Relaxed crystal structures

NaScS2 (P63/mmc), no spin, relaxed in r2SCAN:
{"group": "P6_3/mmc", "cell": {"a": 3.749, "c": 13.362}, "sites": [["Sc", "2a", 0, 0, 0], ["Na", "2d", "1/3", "2/3", 0.75], ["S", "4f", "1/3", "2/3", 0.1071]]}

Sc2TeS (R3m), relaxed in r2SCAN:
{"group": "R3m", "cell": {"a": 3.809, "c": 20.165}, "sites": [["Sc", "3a", 0, 0, 0], ["Sc", "3a", 0, 0, 0.197], ["Te", "3a", 0, 0, 0.4306], ["S", "3a", 0, 0, 0.6013]]}

Sc3InS (Pnma), relaxed in r2SCAN:
{"group": "Pnma", "cell": {"a": 8.398, "b": 3.658, "c": 13.86}, "sites": [["Sc", "4c", 0.034, 0.25, 0.1126], ["Sc", "4c", 0.1651, 0.25, 0.5054], ["Sc", "4c", 0.2938, 0.25, 0.7839], ["In", "4c", 0.4257, 0.25, 0.1705], ["S", "4c", 0.156, 0.25, 0.9437]]}

Sc3TeS (Pnma), relaxed in r2SCAN:
{"group": "Pnma", "cell": {"a": 8.389, "b": 3.745, "c": 13.31}, "sites": [["Sc", "4c", 0.0214, 0.25, 0.1105], ["Sc", "4c", 0.1589, 0.25, 0.5097], ["Sc", "4c", 0.2927, 0.25, 0.7777], ["Te", "4c", 0.4375, 0.25, 0.1737], ["S", "4c", 0.1629, 0.25, 0.9461]]}
